Relaxed surfaces of Sr3CaO4 (Cmmm)

Miller indices refer to the conventional cell with roughly a = 7.2 Å, b = 10.1 Å, c = 3.6 Å. A slab's termination, or an adsorbate's site, needn't be the most stable one. Unless it was free, the lattice is the bulk crystal's, which may come from another functional.

A (201) slab (3 Ca, 12 O and 9 Sr atoms), relaxed in r2SCAN:
24
Lattice="7.1756 0 0 0.0032 7.1756 0 0 0 20.5656" pbc="T T F"
Sr 5.375 1.799 7.727
Sr 1.801 5.375 7.727
Sr 1.806 1.806 7.762
O 7.132 3.628 7.785
O 3.631 7.131 7.785
O 7.141 7.138 7.822
O 3.628 3.627 7.908
Ca 5.365 5.363 7.909
Sr 0 0 10.283
Sr 3.588 0 10.283
O 1.832 1.831 10.287
O 5.346 1.831 10.283
Sr 0.002 3.588 10.283
Ca 3.589 3.588 10.283
O 1.833 5.345 10.283
O 5.347 5.345 10.278
O 0.037 0.037 12.743
Ca 1.814 1.813 12.657
O 3.55 3.549 12.657
O 3.548 0.045 12.781
Sr 5.378 1.801 12.839
O 0.047 3.548 12.781
Sr 1.803 5.377 12.839
Sr 5.372 5.37 12.804

A (201) slab with F added as an adsorbate (3 Ca, 1 F, 12 O and 9 Sr atoms, net moment 1 μB), relaxed in r2SCAN with the first 16 atoms held:
25
Lattice="7.1756 0 0 0.0032 7.1756 0 0 0 20.5656" pbc="T T F"
Sr 1.806 1.806 6.512
Sr 5.375 1.799 6.477
O 7.132 3.628 6.535
Sr 1.801 5.375 6.477
O 3.631 7.131 6.535
O 7.141 7.138 6.572
O 3.628 3.627 6.658
Ca 5.365 5.363 6.659
Sr 0 0 9.033
Sr 3.588 0 9.033
O 1.832 1.831 9.037
O 5.346 1.831 9.033
Sr 0.002 3.588 9.033
Ca 3.589 3.588 9.033
O 1.833 5.345 9.033
O 5.347 5.345 9.028
O 3.528 3.448 11.341
O 3.522 0.15 11.417
Ca 1.749 1.894 11.41
O 0.042 0.059 11.502
Sr 5.429 1.849 11.631
O 0.054 3.544 11.555
Sr 1.842 5.35 11.748
Sr 5.389 5.344 11.687
F 3.682 5.892 13.256

A (201) slab with F added as an adsorbate (3 Ca, 1 F, 12 O and 9 Sr atoms, net moment 1 μB), relaxed in r2SCAN with the first 16 atoms held:
25
Lattice="7.1756 0 0 0.0032 7.1756 0 0 0 20.5656" pbc="T T F"
Sr 1.806 1.806 6.512
Sr 5.375 1.799 6.477
O 7.132 3.628 6.535
Sr 1.801 5.375 6.477
O 3.631 7.131 6.535
O 7.141 7.138 6.572
O 3.628 3.627 6.658
Ca 5.365 5.363 6.659
Sr 0 0 9.033
Sr 3.588 0 9.033
O 1.832 1.831 9.037
O 5.346 1.831 9.033
Sr 0.002 3.588 9.033
Ca 3.589 3.588 9.033
O 1.833 5.345 9.033
O 5.347 5.345 9.028
O 3.662 3.583 11.337
O 7.108 3.588 11.404
O 0.03 0.035 11.506
O 3.538 0.044 11.561
Ca 1.844 1.776 11.554
Sr 5.323 1.77 11.623
Sr 5.308 5.443 11.565
Sr 1.826 5.324 11.728
F 1.309 3.299 13.153

A (201) slab with F added as an adsorbate (3 Ca, 1 F, 12 O and 9 Sr atoms, net moment 1 μB), relaxed in r2SCAN with the first 16 atoms held:
25
Lattice="7.1756 0 0 0.0032 7.1756 0 0 0 20.5656" pbc="T T F"
Sr 1.806 1.806 6.512
Sr 5.375 1.799 6.477
O 7.132 3.628 6.535
Sr 1.801 5.375 6.477
O 3.631 7.131 6.535
O 7.141 7.138 6.572
O 3.628 3.627 6.658
Ca 5.365 5.363 6.659
Sr 0 0 9.033
Sr 3.588 0 9.033
O 1.832 1.831 9.037
O 5.346 1.831 9.033
Sr 0.002 3.588 9.033
Ca 3.589 3.588 9.033
O 1.833 5.345 9.033
O 5.347 5.345 9.028
O 3.397 3.498 11.299
Ca 1.72 1.734 11.431
O 0.034 0.037 11.532
O 3.524 0.041 11.539
O 0.142 3.511 11.474
Sr 5.381 1.845 11.748
Sr 1.764 5.413 11.665
Sr 5.393 5.4 11.68
F 4.719 3.705 13.208

A (201) slab with F added as an adsorbate (3 Ca, 1 F, 12 O and 9 Sr atoms, net moment 1 μB), relaxed in r2SCAN with the first 16 atoms held:
25
Lattice="7.1756 0 0 0.0032 7.1756 0 0 0 20.5656" pbc="T T F"
Sr 1.806 1.806 6.512
Sr 5.375 1.799 6.477
O 7.132 3.628 6.535
Sr 1.801 5.375 6.477
O 3.631 7.131 6.535
O 7.141 7.138 6.572
O 3.628 3.627 6.658
Ca 5.365 5.363 6.659
Sr 0 0 9.033
Sr 3.588 0 9.033
O 1.832 1.831 9.037
O 5.346 1.831 9.033
Sr 0.002 3.588 9.033
Ca 3.589 3.588 9.033
O 1.833 5.345 9.033
O 5.347 5.345 9.028
O 3.636 3.71 11.282
O 0.055 0.059 11.538
O 0.053 3.553 11.543
O 3.601 7.11 11.478
Ca 1.747 1.778 11.553
Sr 5.464 5.451 11.591
Sr 5.313 1.801 11.728
Sr 1.794 5.417 11.65
F 3.269 2.471 13.09
